Relaxed structures from a DFT study of Si substituting for Al at the coincidence interface of Al-terminated θ-CuAl2(001) with O-terminated α-quartz SiO2(0001)

They can include metastable forms and reference structures, such as a clean host or a free molecule. Learned potentials proposed many of the starting structures, and made any amorphous part.

A slab (Al59Cu30O60Si26, net moment 1.7 μB), relaxed in r2SCAN with the first 33 atoms held:
175
Lattice="6.0007 6.0007 0 -12.0015 6.0007 0 0 0 34.44" pbc="T T F"
Si 0.973 8.276 14.96
Si -8.948 5.575 15.169
Si -3.844 6.82 15.224
Si -0.735 3.488 15.343
Si -7.188 10.127 15.366
O -0.461 8.734 15.455
O -10.153 6.341 15.935
O -2.442 6.659 16.078
O 3.544 3.689 16.25
O -8.274 4.513 16.232
O -5.091 6.608 16.162
O 2.003 7.923 16.155
O 0.512 3.317 16.334
O -2.027 3.926 16.295
Al -1.923 8.589 16.326
O -5.868 10.186 16.315
Al -11.251 5.637 17.222
Cu -9.641 8.009 17.177
Al -3.192 2.905 17.411
Al -2.028 5.475 17.397
Cu 2.129 6.307 17.576
Al 0.736 4.32 17.81
Al -5.433 6.169 17.845
Al 3.356 4.197 17.956
Al -7.807 4.883 18.028
Cu -5.854 8.768 18.124
Cu 0.384 1.928 18.578
Cu -5.693 3.621 18.627
Al 4.371 6.695 18.581
Al -0.073 6.829 18.58
Al -7.758 7.617 18.769
Cu -3.624 4.786 19.001
Al -4.044 9.908 18.999
O -8.612 7.802 6.537
O -3.504 9.715 6.499
O -0.25 0.68 6.574
O -3.263 3.971 6.569
O 1.546 5.707 6.674
O -10.897 6.511 7.412
O -6.268 7.834 7.603
O -2.166 4.126 7.744
O 2.67 5.836 7.822
Si -4.075 9.255 7.904
Si -7.909 7.77 7.985
Si -3.747 4.032 8.112
O -5.752 9.102 8.08
Si -0.336 0.578 8.184
Si 1.141 5.426 8.214
O -3.459 7.807 8.33
O -4.451 5.333 8.734
O -4.339 2.751 8.846
O 0.856 3.97 8.792
O -8.236 6.421 8.812
O 5.196 5.306 8.99
O -8.24 8.999 8.994
O -0.681 1.849 9.095
O 0.288 6.52 9.051
O -3.82 10.297 9.144
Si -3.895 6.705 9.399
Si -0.029 3.115 9.835
Si -7.514 10.152 9.839
Si -8.951 5.439 9.856
Si 0.896 7.782 9.876
O -2.595 6.33 10.29
O -1.213 4.038 10.402
O -5.057 7.263 10.376
O -7.793 4.749 10.749
O 3.326 4.895 10.694
O -0.261 8.587 10.652
O -9.93 6.255 10.874
O 1.948 7.18 10.94
O -6.457 9.519 10.895
O 0.881 2.593 11.07
Si -1.938 5.208 11.223
Si -5.686 8.236 11.476
Si -6.907 3.725 11.588
Si 2.693 5.963 11.698
Si -10.465 7.374 11.902
O -3.103 4.442 12.048
O -0.881 5.971 12.179
O -5.737 4.554 12.347
O -6.724 7.332 12.339
O -4.511 8.783 12.452
O 1.608 5.116 12.575
O 3.805 6.694 12.606
O -1.877 9.015 12.703
O -9.252 7.948 12.83
O 0.415 0.74 12.903
Si -4.312 4.619 13.086
Si 0.268 5.689 13.272
Si -3.317 9.239 13.384
Si -7.78 7.762 13.474
Si -1.005 0.797 13.672
O -4.025 6.045 13.836
O -9.487 4.761 13.882
O 0.76 7.035 13.975
O -7.144 9.104 14.12
O -4.251 3.468 14.194
O -0.402 4.703 14.354
O -1.113 2.177 14.514
O -7.861 6.65 14.662
O 4.766 5.63 14.765
O -3.393 8.397 14.839
Cu -1.89 8.471 18.871
Cu -9.754 6.342 19.175
Cu -1.038 4.281 19.518
Cu -4.098 7.404 19.549
Cu 2.035 7.697 19.589
Cu -7.028 10.347 19.7
Al -2.128 6.319 20.64
Al 0.935 5.445 20.765
Al -0.206 2.294 20.896
Al 2.85 3.513 20.901
Al -5.126 5.412 20.854
Al -6.039 8.323 20.862
Al -0.111 8.388 20.878
Al -3.113 3.511 21.039
Al -7.973 6.342 21.037
Al 3.895 6.301 21.073
Al -2.896 9.223 21.116
Al -4.903 11.161 21.136
Cu -10.092 7.377 21.871
Cu -1.027 4.396 22.018
Cu 1.911 7.403 22.047
Cu -6.998 4.357 22.09
Cu -4.058 7.325 22.107
Cu -7.021 10.319 22.121
Al 1.003 3.386 23.186
Al -0.082 6.396 23.237
Al -8.066 8.298 23.174
Al -0.097 0.41 23.255
Al -2.006 2.323 23.269
Al -4.989 3.437 23.294
Al -9.07 5.307 23.296
Al -3.057 5.341 23.252
Al 2.88 5.276 23.32
Al -6.089 6.399 23.282
Al -4.988 9.37 23.327
Al -1.978 8.289 23.394
Cu -1.028 4.359 24.445
Cu -10.045 7.356 24.412
Cu -7.026 4.386 24.528
Cu -4.093 7.361 24.526
Cu 1.963 7.352 24.462
Cu -7.028 10.279 24.496
Al -0.08 2.298 25.603
Al -3.071 3.397 25.644
Al 2.867 3.388 25.617
Al 1.004 5.309 25.641
Al -1.989 6.4 25.647
Al 4.021 6.383 25.629
Al -7.96 6.484 25.627
Al -4.98 11.33 25.618
Al -4.974 5.273 25.697
Si -6.115 8.292 25.729
Al -0.076 8.312 25.671
Al -3.079 9.437 25.682
Cu -1.035 4.338 26.919
Cu 1.977 7.335 26.936
Cu -10.041 7.354 26.898
Cu -7.034 10.323 26.9
Cu -7.029 4.393 26.983
Cu -4.074 7.364 26.952
Al -0.078 0.372 27.882
Al -1.917 2.225 27.861
Al -4.92 3.423 27.904
Al 1.04 3.429 27.872
Al -9.146 5.283 27.867
Al -3.107 5.269 27.894
Al 2.896 5.253 27.877
Al -0.121 6.42 27.893
Al -6.193 6.53 27.906
Al -1.953 8.273 27.885
Al -4.986 9.432 27.894
Al -8.085 8.379 27.971

A slab (Al59Cu30O60Si26, net moment 1.7 μB), relaxed in r2SCAN with the first 33 atoms held:
175
Lattice="6.0007 6.0007 0 -12.0015 6.0007 0 0 0 34.44" pbc="T T F"
Si 0.973 8.276 14.96
Si -8.948 5.575 15.169
Si -3.844 6.82 15.224
Si -0.735 3.488 15.343
Si -7.188 10.127 15.366
O -0.461 8.734 15.455
O -10.153 6.341 15.935
O -2.442 6.659 16.078
O 3.544 3.689 16.25
O -8.274 4.513 16.232
O -5.091 6.608 16.162
O 2.003 7.923 16.155
O 0.512 3.317 16.334
O -2.027 3.926 16.295
Al -1.923 8.589 16.326
O -5.868 10.186 16.315
Al -11.251 5.637 17.222
Cu -9.641 8.009 17.177
Al -3.192 2.905 17.411
Al -2.028 5.475 17.397
Cu 2.129 6.307 17.576
Al 0.736 4.32 17.81
Al -5.433 6.169 17.845
Al 3.356 4.197 17.956
Al -7.807 4.883 18.028
Cu -5.854 8.768 18.124
Cu 0.384 1.928 18.578
Cu -5.693 3.621 18.627
Al 4.371 6.695 18.581
Al -0.073 6.829 18.58
Al -7.758 7.617 18.769
Cu -3.624 4.786 19.001
Al -4.044 9.908 18.999
O -8.611 7.802 6.536
O -3.506 9.716 6.499
O -0.247 0.689 6.576
O -3.261 3.974 6.57
O 1.54 5.705 6.674
O -10.895 6.519 7.417
O -6.268 7.831 7.604
O -2.166 4.125 7.747
O 2.667 5.833 7.82
Si -4.076 9.254 7.904
Si -7.909 7.768 7.986
Si -3.747 4.032 8.112
O -5.753 9.101 8.08
Si -0.337 0.58 8.187
Si 1.138 5.423 8.215
O -3.459 7.806 8.329
O -4.452 5.332 8.736
O -4.344 2.75 8.841
O 0.854 3.966 8.791
O -8.237 6.42 8.813
O 5.197 5.304 8.986
O -8.241 8.998 8.994
O -0.686 1.847 9.102
O 0.288 6.517 9.055
O -3.822 10.296 9.144
Si -3.895 6.705 9.399
Si -0.03 3.114 9.838
Si -7.515 10.152 9.837
Si -8.953 5.438 9.856
Si 0.896 7.782 9.875
O -2.595 6.331 10.291
O -1.212 4.04 10.404
O -5.057 7.264 10.376
O -7.795 4.748 10.75
O 3.326 4.897 10.691
O -0.261 8.587 10.652
O -9.932 6.254 10.875
O 1.951 7.185 10.94
O -6.458 9.52 10.895
O 0.881 2.593 11.072
Si -1.938 5.21 11.224
Si -5.687 8.237 11.475
Si -6.908 3.724 11.588
Si 2.694 5.965 11.696
Si -10.466 7.373 11.903
O -3.105 4.443 12.047
O -0.883 5.973 12.181
O -5.739 4.554 12.347
O -6.724 7.333 12.339
O -4.511 8.784 12.452
O 1.607 5.117 12.572
O 3.806 6.693 12.606
O -1.877 9.014 12.704
O -9.252 7.947 12.83
O 0.416 0.74 12.904
Si -4.312 4.619 13.086
Si 0.268 5.69 13.271
Si -3.317 9.238 13.384
Si -7.78 7.762 13.474
Si -1.005 0.797 13.672
O -4.025 6.045 13.836
O -9.487 4.76 13.883
O 0.761 7.034 13.976
O -7.144 9.104 14.12
O -4.252 3.468 14.194
O -0.4 4.702 14.352
O -1.113 2.177 14.515
O -7.861 6.65 14.662
O 4.766 5.63 14.765
O -3.393 8.397 14.839
Cu -1.886 8.474 18.87
Cu -9.754 6.343 19.188
Cu -1.042 4.27 19.505
Cu -4.093 7.402 19.545
Cu 2.038 7.696 19.581
Cu -7.028 10.352 19.704
Al -2.118 6.322 20.626
Al 0.946 5.434 20.751
Al -0.192 2.292 20.89
Al 2.868 3.502 20.931
Al -5.128 5.416 20.863
Al -6.029 8.33 20.858
Al -0.11 8.4 20.876
Al -3.12 3.509 21.029
Al 3.909 6.309 21.07
Al -7.959 6.361 21.058
Al -2.882 9.224 21.114
Al -4.903 11.16 21.151
Cu -10.078 7.373 21.9
Cu -1.034 4.399 21.99
Cu 1.915 7.402 22.032
Cu -6.997 4.37 22.107
Cu -4.047 7.325 22.102
Cu -7.023 10.319 22.133
Al 1.002 3.397 23.138
Al -2.006 2.323 23.243
Al -3.053 5.332 23.24
Al -0.07 6.39 23.212
Al -8.026 8.291 23.239
Al -0.095 0.413 23.264
Al -4.985 3.426 23.294
Al -9.072 5.299 23.318
Al 2.873 5.278 23.29
Al -6.07 6.397 23.321
Al -4.996 9.365 23.337
Al -1.958 8.28 23.391
Cu -1.006 4.353 24.404
Cu 1.97 7.329 24.448
Cu -10.041 7.385 24.422
Cu -7.016 4.344 24.542
Cu -4.03 7.339 24.526
Cu -7.088 10.309 24.522
Al -0.102 2.292 25.571
Al -3.069 3.399 25.6
Al 1.071 5.223 25.581
Al -7.973 6.4 25.642
Al -1.959 6.382 25.633
Al 4.02 6.41 25.646
Al -4.988 11.3 25.629
Si 2.887 3.377 25.676
Al -4.975 5.294 25.718
Al -6.07 8.292 25.706
Al -0.053 8.283 25.672
Al -3.076 9.4 25.722
Cu -1.002 4.325 26.848
Cu 1.997 7.301 26.907
Cu -10.043 7.368 26.865
Cu -7.054 10.366 26.946
Cu -7.011 4.331 27.011
Cu -4.035 7.345 27.006
Al -0.099 0.449 27.87
Al -1.96 2.3 27.865
Al 0.959 3.34 27.926
Al -4.873 3.397 27.89
Al -3.046 5.24 27.886
Al 2.834 5.204 27.88
Al -9.101 5.329 27.9
Al -0.023 6.317 27.887
Al -6.211 6.504 27.899
Al -1.864 8.165 27.883
Al -8.066 8.354 27.906
Al -4.937 9.49 27.9

A slab (Al59Cu30O60Si26, net moment 1.7 μB), relaxed in r2SCAN with the first 33 atoms held:
175
Lattice="6.0007 6.0007 0 -12.0015 6.0007 0 0 0 34.44" pbc="T T F"
Si 0.973 8.276 14.96
Si -8.948 5.575 15.169
Si -3.844 6.82 15.224
Si -0.735 3.488 15.343
Si -7.188 10.127 15.366
O -0.461 8.734 15.455
O -10.153 6.341 15.935
O -2.442 6.659 16.078
O 3.544 3.689 16.25
O -8.274 4.513 16.232
O -5.091 6.608 16.162
O 2.003 7.923 16.155
O 0.512 3.317 16.334
O -2.027 3.926 16.295
Al -1.923 8.589 16.326
O -5.868 10.186 16.315
Al -11.251 5.637 17.222
Cu -9.641 8.009 17.177
Al -3.192 2.905 17.411
Al -2.028 5.475 17.397
Cu 2.129 6.307 17.576
Al 0.736 4.32 17.81
Al -5.433 6.169 17.845
Al 3.356 4.197 17.956
Al -7.807 4.883 18.028
Cu -5.854 8.768 18.124
Cu 0.384 1.928 18.578
Cu -5.693 3.621 18.627
Al 4.371 6.695 18.581
Al -0.073 6.829 18.58
Al -7.758 7.617 18.769
Cu -3.624 4.786 19.001
Al -4.044 9.908 18.999
O -8.609 7.801 6.536
O -3.502 9.714 6.499
O -0.249 0.68 6.574
O -3.265 3.971 6.568
O 1.543 5.707 6.673
O -10.896 6.513 7.413
O -6.266 7.833 7.603
O -2.166 4.126 7.741
O 2.669 5.835 7.82
Si -4.074 9.255 7.904
Si -7.907 7.769 7.985
Si -3.746 4.032 8.112
O -5.751 9.102 8.079
Si -0.336 0.578 8.185
Si 1.14 5.426 8.214
O -3.458 7.807 8.33
O -4.451 5.332 8.735
O -4.338 2.751 8.847
O 0.856 3.969 8.791
O -8.235 6.421 8.813
O 5.198 5.306 8.99
O -8.239 9 8.992
O -0.683 1.849 9.096
O 0.289 6.519 9.052
O -3.82 10.297 9.144
Si -3.895 6.705 9.399
Si -0.029 3.114 9.835
Si -7.515 10.152 9.838
Si -8.951 5.439 9.856
Si 0.897 7.782 9.876
O -2.595 6.33 10.291
O -1.213 4.038 10.402
O -5.057 7.264 10.375
O 3.325 4.895 10.692
O -0.261 8.588 10.651
O -7.794 4.749 10.75
O -9.931 6.254 10.874
O 1.948 7.181 10.942
O -6.458 9.518 10.896
O 0.881 2.593 11.071
Si -1.937 5.208 11.224
Si -5.686 8.236 11.475
Si -6.907 3.725 11.588
Si 2.694 5.963 11.697
Si -10.465 7.374 11.902
O -3.102 4.442 12.049
O -0.88 5.971 12.178
O -5.737 4.554 12.346
O -6.723 7.332 12.339
O -4.51 8.783 12.451
O 1.609 5.115 12.576
O 3.807 6.692 12.605
O -1.876 9.015 12.704
O -9.251 7.948 12.829
O 0.417 0.741 12.904
Si -4.311 4.619 13.086
Si 0.269 5.689 13.272
Si -3.317 9.238 13.383
Si -7.779 7.762 13.474
Si -1.004 0.797 13.672
O -4.025 6.045 13.836
O -9.487 4.76 13.883
O 0.761 7.035 13.976
O -7.144 9.104 14.12
O -4.252 3.468 14.194
O -0.402 4.703 14.353
O -1.113 2.177 14.514
O -7.861 6.65 14.662
O 4.767 5.63 14.765
O -3.393 8.397 14.839
Cu -1.888 8.474 18.872
Cu -9.753 6.346 19.191
Cu -1.032 4.278 19.509
Cu -4.097 7.399 19.55
Cu 2.033 7.692 19.582
Cu -7.023 10.36 19.698
Al -2.115 6.324 20.626
Al 0.952 5.433 20.748
Al -0.187 2.295 20.897
Al 2.871 3.5 20.917
Al -5.112 5.405 20.881
Al -6.027 8.338 20.855
Al -0.115 8.408 20.872
Al -3.092 3.498 21.014
Al 3.906 6.306 21.071
Al -7.959 6.375 21.068
Al -2.885 9.228 21.118
Al -4.902 11.166 21.147
Cu -10.084 7.377 21.899
Cu -1.013 4.397 21.996
Cu 1.915 7.398 22.028
Cu -6.997 4.381 22.116
Cu -4.055 7.328 22.107
Cu -7.019 10.324 22.123
Al 1.005 3.391 23.19
Al -3.034 5.345 23.198
Al -0.081 6.405 23.204
Al -8.052 8.313 23.236
Al -0.1 0.422 23.262
Al -2.008 2.336 23.252
Al -4.984 3.437 23.254
Al -9.074 5.304 23.323
Al 2.874 5.288 23.316
Al -6.092 6.419 23.33
Al -4.989 9.366 23.334
Al -1.974 8.295 23.398
Cu -1.041 4.366 24.414
Cu -10.072 7.36 24.436
Cu 1.957 7.384 24.436
Cu -4.064 7.303 24.529
Cu -7.053 10.355 24.506
Cu -6.988 4.384 24.55
Al -0.102 2.314 25.599
Al 2.881 3.395 25.649
Al -3.146 3.487 25.582
Al 0.998 5.322 25.599
Al -1.958 6.402 25.631
Al 3.994 6.416 25.637
Al -8.04 6.45 25.657
Al -6.128 8.338 25.692
Al -0.081 8.286 25.656
Al -3.104 9.416 25.692
Al -5.01 11.321 25.664
Si -4.993 5.301 25.753
Cu -1.066 4.36 26.863
Cu -10.081 7.369 26.94
Cu 1.955 7.384 26.889
Cu -7.023 4.361 26.975
Cu -4.054 7.343 26.961
Cu -7.07 10.376 26.964
Al -2.001 2.324 27.839
Al -0.169 0.472 27.881
Al -4.94 3.429 27.914
Al 0.991 3.46 27.867
Al -9.131 5.289 27.899
Al -3.086 5.285 27.91
Al 2.829 5.3 27.869
Al -0.047 6.353 27.913
Al -6.165 6.477 27.876
Al -1.898 8.207 27.871
Al -8.024 8.31 27.924
Al -4.966 9.451 27.907

A slab (Al59Cu30O60Si26, net moment 1.7 μB), relaxed in r2SCAN with the first 33 atoms held:
175
Lattice="6.0007 6.0007 0 -12.0015 6.0007 0 0 0 34.44" pbc="T T F"
Si 0.973 8.276 14.96
Si -8.948 5.575 15.169
Si -3.844 6.82 15.224
Si -0.735 3.488 15.343
Si -7.188 10.127 15.366
O -0.461 8.734 15.455
O -10.153 6.341 15.935
O -2.442 6.659 16.078
O 3.544 3.689 16.25
O -8.274 4.513 16.232
O -5.091 6.608 16.162
O 2.003 7.923 16.155
O 0.512 3.317 16.334
O -2.027 3.926 16.295
Al -1.923 8.589 16.326
O -5.868 10.186 16.315
Al -11.251 5.637 17.222
Cu -9.641 8.009 17.177
Al -3.192 2.905 17.411
Al -2.028 5.475 17.397
Cu 2.129 6.307 17.576
Al 0.736 4.32 17.81
Al -5.433 6.169 17.845
Al 3.356 4.197 17.956
Al -7.807 4.883 18.028
Cu -5.854 8.768 18.124
Cu 0.384 1.928 18.578
Cu -5.693 3.621 18.627
Al 4.371 6.695 18.581
Al -0.073 6.829 18.58
Al -7.758 7.617 18.769
Cu -3.624 4.786 19.001
Al -4.044 9.908 18.999
O -8.607 7.806 6.535
O -3.502 9.716 6.5
O -0.24 0.702 6.581
O -3.261 3.978 6.571
O 1.524 5.704 6.669
O -10.892 6.531 7.428
O -6.268 7.827 7.606
O -2.165 4.128 7.748
O 2.658 5.829 7.809
Si -4.077 9.252 7.903
Si -7.909 7.767 7.986
Si -3.747 4.031 8.114
O -5.754 9.1 8.076
Si -0.338 0.584 8.19
Si 1.131 5.421 8.213
O -3.462 7.804 8.327
O -4.452 5.329 8.741
O -4.341 2.746 8.84
O 0.85 3.963 8.79
O -8.239 6.417 8.811
O 5.191 5.303 8.978
O -8.241 8.995 8.996
O -0.693 1.845 9.111
O 0.286 6.515 9.057
O -3.824 10.294 9.145
Si -3.897 6.705 9.4
Si -0.033 3.114 9.84
Si -7.516 10.152 9.835
Si -8.955 5.437 9.855
Si 0.896 7.781 9.875
O -2.597 6.334 10.293
O -1.213 4.043 10.406
O -5.059 7.266 10.375
O -0.261 8.589 10.649
O 3.325 4.897 10.69
O -7.798 4.748 10.751
O -9.934 6.255 10.873
O 1.95 7.185 10.941
O -6.457 9.523 10.893
O 0.881 2.595 11.074
Si -1.939 5.212 11.226
Si -5.687 8.239 11.474
Si -6.908 3.725 11.587
Si 2.693 5.965 11.695
Si -10.466 7.374 11.902
O -3.105 4.445 12.048
O -0.883 5.975 12.182
O -5.739 4.555 12.346
O -6.725 7.335 12.337
O -4.511 8.785 12.451
O 1.606 5.117 12.571
O 3.805 6.692 12.606
O -1.877 9.014 12.703
O -9.253 7.947 12.83
O 0.415 0.74 12.904
Si -4.314 4.62 13.085
Si 0.268 5.69 13.272
Si -3.317 9.238 13.383
Si -7.78 7.762 13.474
Si -1.006 0.797 13.672
O -4.027 6.045 13.836
O -9.487 4.76 13.883
O 0.762 7.033 13.978
O -7.145 9.104 14.12
O -4.253 3.468 14.193
O -0.401 4.701 14.352
O -1.113 2.176 14.515
O -7.861 6.65 14.662
O 4.766 5.63 14.765
O -3.392 8.397 14.838
Cu -1.887 8.472 18.866
Cu -9.756 6.346 19.187
Cu -1.034 4.269 19.516
Cu -4.092 7.4 19.543
Cu 2.038 7.691 19.59
Cu -7.028 10.353 19.699
Al -2.114 6.317 20.631
Al 0.945 5.431 20.757
Al -0.185 2.289 20.902
Al 2.865 3.503 20.927
Al -5.123 5.408 20.86
Al -6.031 8.33 20.854
Al -0.109 8.389 20.88
Al -3.11 3.505 21.036
Al 3.899 6.299 21.076
Al -7.961 6.361 21.058
Al -2.885 9.225 21.107
Al -4.904 11.165 21.144
Cu -10.079 7.374 21.9
Cu -1.02 4.388 22.011
Cu 1.918 7.394 22.042
Cu -6.996 4.366 22.093
Cu -4.047 7.322 22.088
Cu -7.021 10.322 22.123
Al 1.017 3.386 23.189
Al -3.058 5.329 23.235
Al -0.079 6.399 23.207
Al -8.03 8.293 23.221
Al -0.097 0.414 23.266
Al -2.003 2.321 23.259
Al -4.988 3.426 23.286
Al -9.076 5.292 23.304
Al 2.883 5.279 23.331
Al -6.082 6.4 23.302
Al -4.996 9.366 23.32
Al -1.967 8.28 23.378
Cu -1.03 4.357 24.427
Cu -10.053 7.338 24.429
Cu -7.034 4.351 24.522
Cu -4.05 7.335 24.499
Cu 1.964 7.353 24.46
Cu -7.046 10.334 24.512
Al -0.091 2.294 25.58
Al 2.911 3.345 25.628
Al -3.072 3.387 25.636
Al 0.984 5.312 25.606
Al -1.989 6.395 25.634
Al -4.979 5.272 25.674
Al -7.999 6.402 25.652
Al 4.01 6.401 25.669
Al -6.111 8.3 25.68
Al -0.071 8.289 25.661
Al -3.121 9.409 25.678
Al -5.021 11.311 25.667
Cu -1.031 4.359 26.892
Cu -10.038 7.342 26.924
Cu -4.061 7.349 26.947
Cu -7.032 4.333 26.966
Cu 1.989 7.29 26.96
Cu -7.11 10.376 26.989
Si 2.714 5.123 27.646
Al -0.102 0.456 27.9
Al -1.939 2.31 27.887
Al -4.917 3.391 27.896
Al 0.984 3.374 27.851
Al -9.144 5.24 27.886
Al -3.116 5.254 27.875
Al -6.116 6.413 27.902
Al -0.16 6.448 27.864
Al -7.956 8.228 27.888
Al -1.992 8.278 27.903
Al -5.012 9.434 27.919

A slab (Al59Cu30O60Si26, net moment 1.7 μB), relaxed in r2SCAN with the first 33 atoms held:
175
Lattice="6.0007 6.0007 0 -12.0015 6.0007 0 0 0 34.44" pbc="T T F"
Si 0.973 8.276 14.96
Si -8.948 5.575 15.169
Si -3.844 6.82 15.224
Si -0.735 3.488 15.343
Si -7.188 10.127 15.366
O -0.461 8.734 15.455
O -10.153 6.341 15.935
O -2.442 6.659 16.078
O 3.544 3.689 16.25
O -8.274 4.513 16.232
O -5.091 6.608 16.162
O 2.003 7.923 16.155
O 0.512 3.317 16.334
O -2.027 3.926 16.295
Al -1.923 8.589 16.326
O -5.868 10.186 16.315
Al -11.251 5.637 17.222
Cu -9.641 8.009 17.177
Al -3.192 2.905 17.411
Al -2.028 5.475 17.397
Cu 2.129 6.307 17.576
Al 0.736 4.32 17.81
Al -5.433 6.169 17.845
Al 3.356 4.197 17.956
Al -7.807 4.883 18.028
Cu -5.854 8.768 18.124
Cu 0.384 1.928 18.578
Cu -5.693 3.621 18.627
Al 4.371 6.695 18.581
Al -0.073 6.829 18.58
Al -7.758 7.617 18.769
Cu -3.624 4.786 19.001
Al -4.044 9.908 18.999
O -8.612 7.804 6.535
O -3.503 9.712 6.496
O -0.247 0.679 6.577
O -3.264 3.976 6.568
O 1.555 5.709 6.679
O -10.894 6.517 7.417
O -6.268 7.832 7.603
O -2.166 4.129 7.743
O 2.676 5.837 7.831
Si -4.074 9.254 7.902
Si -7.909 7.773 7.984
Si -3.746 4.033 8.112
O -5.751 9.102 8.078
Si -0.334 0.58 8.188
Si 1.146 5.425 8.219
O -3.459 7.805 8.328
O -4.452 5.331 8.737
O -4.339 2.75 8.843
O 0.858 3.967 8.79
O -8.238 6.427 8.816
O 5.21 5.308 9
O -8.239 9.007 8.988
O -0.687 1.852 9.096
O 0.292 6.517 9.056
O -3.817 10.296 9.141
Si -3.896 6.705 9.399
Si -0.029 3.115 9.835
Si -7.514 10.155 9.839
Si -8.952 5.439 9.856
Si 0.898 7.784 9.876
O -2.597 6.332 10.292
O -1.21 4.042 10.402
O -5.058 7.266 10.374
O -0.262 8.59 10.647
O -7.794 4.751 10.75
O 3.323 4.902 10.687
O -9.934 6.251 10.875
O 1.949 7.189 10.945
O -6.465 9.516 10.9
O 0.88 2.591 11.071
Si -1.937 5.21 11.224
Si -5.687 8.236 11.477
Si -6.907 3.726 11.587
Si 2.694 5.967 11.696
Si -10.465 7.373 11.902
O -3.101 4.443 12.049
O -0.881 5.974 12.18
O -5.736 4.554 12.344
O -6.719 7.329 12.343
O -4.509 8.784 12.45
O 1.608 5.117 12.572
O 3.808 6.692 12.605
O -1.875 9.015 12.702
O -9.249 7.947 12.826
O 0.417 0.741 12.907
Si -4.311 4.619 13.085
Si 0.268 5.689 13.271
Si -3.316 9.238 13.383
Si -7.779 7.762 13.475
Si -1.004 0.797 13.673
O -4.026 6.044 13.836
O -9.486 4.76 13.883
O 0.762 7.033 13.978
O -7.144 9.104 14.12
O -4.252 3.468 14.193
O -0.401 4.7 14.351
O -1.114 2.176 14.516
O -7.862 6.651 14.663
O 4.766 5.63 14.765
O -3.392 8.396 14.837
Cu -1.888 8.473 18.869
Cu -9.75 6.342 19.184
Cu -1.036 4.268 19.515
Cu -4.094 7.4 19.549
Cu 2.037 7.697 19.583
Cu -7.033 10.347 19.704
Al -2.117 6.318 20.63
Al 0.943 5.44 20.752
Al -0.185 2.289 20.901
Al 2.859 3.509 20.939
Al -5.124 5.409 20.868
Al -6.027 8.331 20.863
Al -0.109 8.402 20.877
Al -3.11 3.507 21.029
Al 3.902 6.299 21.074
Al -7.962 6.361 21.064
Al -2.884 9.226 21.114
Al -4.905 11.167 21.141
Cu -10.078 7.373 21.91
Cu -1.022 4.394 22.003
Cu 1.914 7.401 22.033
Cu -6.999 4.371 22.108
Cu -4.048 7.323 22.101
Cu -7.018 10.318 22.129
Al -2.004 2.324 23.25
Al 1.011 3.384 23.197
Al -3.049 5.338 23.239
Al -0.08 6.399 23.213
Al -8.036 8.296 23.24
Al -0.098 0.416 23.266
Al -4.992 3.436 23.287
Al -9.08 5.291 23.31
Al 2.877 5.279 23.32
Al -6.081 6.404 23.328
Al -4.983 9.369 23.319
Al -1.964 8.284 23.397
Cu -1.023 4.359 24.418
Cu -10.064 7.348 24.444
Cu 1.956 7.358 24.439
Cu -7.03 4.362 24.543
Cu -4.047 7.34 24.522
Cu -7.047 10.341 24.512
Al -0.094 2.307 25.611
Al -3.076 3.408 25.6
Al 2.88 3.388 25.636
Al 1.007 5.308 25.613
Al -8.031 6.407 25.648
Al 3.995 6.406 25.646
Al -4.978 5.286 25.715
Al -1.986 6.395 25.652
Al -6.094 8.325 25.673
Al -0.082 8.31 25.678
Al -3.098 9.405 25.705
Al -5.008 11.314 25.666
Cu -1.026 4.347 26.87
Cu 1.961 7.341 26.893
Cu -10.063 7.351 26.943
Cu -7.016 4.389 27.025
Cu -4.087 7.33 27.01
Cu -7.057 10.363 26.962
Si -6.271 6.575 27.691
Al -0.182 0.485 27.872
Al -2.019 2.338 27.896
Al -4.893 3.396 27.902
Al 1.015 3.436 27.881
Al -3.06 5.233 27.899
Al -9.157 5.269 27.9
Al 2.844 5.272 27.878
Al -0.077 6.379 27.904
Al -1.931 8.233 27.906
Al -8.024 8.317 27.882
Al -4.971 9.46 27.912
